Relaxed structures from a DFT study of these cases:
- solid Ru(C5Me5)(CO)2Cl; molecular crystal, 4 formula units per primitive cell
- gaseous Ru(C5Me5)(CO)2Cl; 4 formula units per primitive cell

They can include metastable forms, forms that only their symmetry keeps from distorting, and reference structures, such as a clean host or a free molecule. Many lattices were held, and may come from another functional.

The crystal (RuC12H15O2Cl), relaxed in rev-vdW-DF2 with the lattice free:
{"group": "P2_1/c", "cell": {"a": 11.975, "b": 7.948, "c": 15.616, "beta": 120.23}, "sites": [["C", "4e", 0.0547, 0.1634, 0.9444], ["C", "4e", 0.0804, 0.5642, 0.9035], ["C", "4e", 0.172, 0.1098, 0.2639], ["C", "4e", 0.1997, 0.0381, 0.4368], ["C", "4e", 0.2415, 0.1136, 0.3745], ["C", "4e", 0.2903, 0.0372, 0.0766], ["C", "4e", 0.2962, 0.0019, 0.628], ["C", "4e", 0.2969, 0.0705, 0.539], ["C", "4e", 0.3699, 0.1848, 0.4386], ["C", "4e", 0.404, 0.1568, 0.5391], ["C", "4e", 0.4511, 0.2326, 0.9031], ["C", "4e", 0.4716, 0.7044, 0.8709], ["Cl", "4e", 0.2008, 0.5397, 0.3521], ["H", "4e", 0.0013, 0.5247, 0.8303], ["H", "4e", 0.0469, 0.5588, 0.9574], ["H", "4e", 0.0669, 0.0985, 0.2324], ["H", "4e", 0.1031, 0.697, 0.8976], ["H", "4e", 0.1915, 0.2249, 0.2343], ["H", "4e", 0.1998, 0.0086, 0.6203], ["H", "4e", 0.2038, 0.0011, 0.2376], ["H", "4e", 0.3248, 0.632, 0.139], ["H", "4e", 0.3643, 0.0705, 0.6957], ["H", "4e", 0.4005, 0.1231, 0.856], ["H", "4e", 0.4036, 0.5978, 0.8464], ["H", "4e", 0.4239, 0.6895, 0.3847], ["H", "4e", 0.4557, 0.6901, 0.5347], ["H", "4e", 0.4708, 0.1788, 0.3579], ["H", "4e", 0.4856, 0.737, 0.8085], ["O", "4e", 0.0499, 0.6676, 0.5679], ["O", "4e", 0.3421, 0.5408, 0.6499], ["Ru", "4e", 0.2235, 0.1817, 0.9675]]}

A free molecule (12 C, 1 Cl, 15 H, 2 O and 1 Ru atoms), relaxed in rev-vdW-DF2:
31
pbc="F F F"
H 0.737 3.25 0.88
H 1.044 2.949 -0.843
H 2.219 2.408 0.375
H -2.234 1.245 -1.979
H -0.966 2.479 -1.839
H -2.29 2.428 -0.653
H 2.68 0.821 1.859
H 2.473 -0.948 1.878
H 1.639 0.063 3.089
H -3.346 -0.713 0.432
H -2.486 -2.161 -0.139
H -2.86 -0.843 -1.271
H -0.453 -1.96 2.862
H 0.672 -2.692 1.687
H -1.086 -2.836 1.446
O 2.539 0.886 -2.92
O -0.606 -2.154 -3.282
Cl 2.311 -2.333 -0.539
C 1.854 0.265 -2.212
C -0.055 -1.58 -2.431
C 1.147 2.519 0.163
C -1.614 1.803 -1.264
C 1.957 0.013 2.034
C -2.548 -1.069 -0.242
C -0.288 -2.164 1.79
C 0.419 1.218 0.288
C -0.816 0.884 -0.393
C 0.775 0.124 1.129
C -1.254 -0.405 0.105
C -0.269 -0.888 1.016
Ru 0.704 -0.609 -1.026
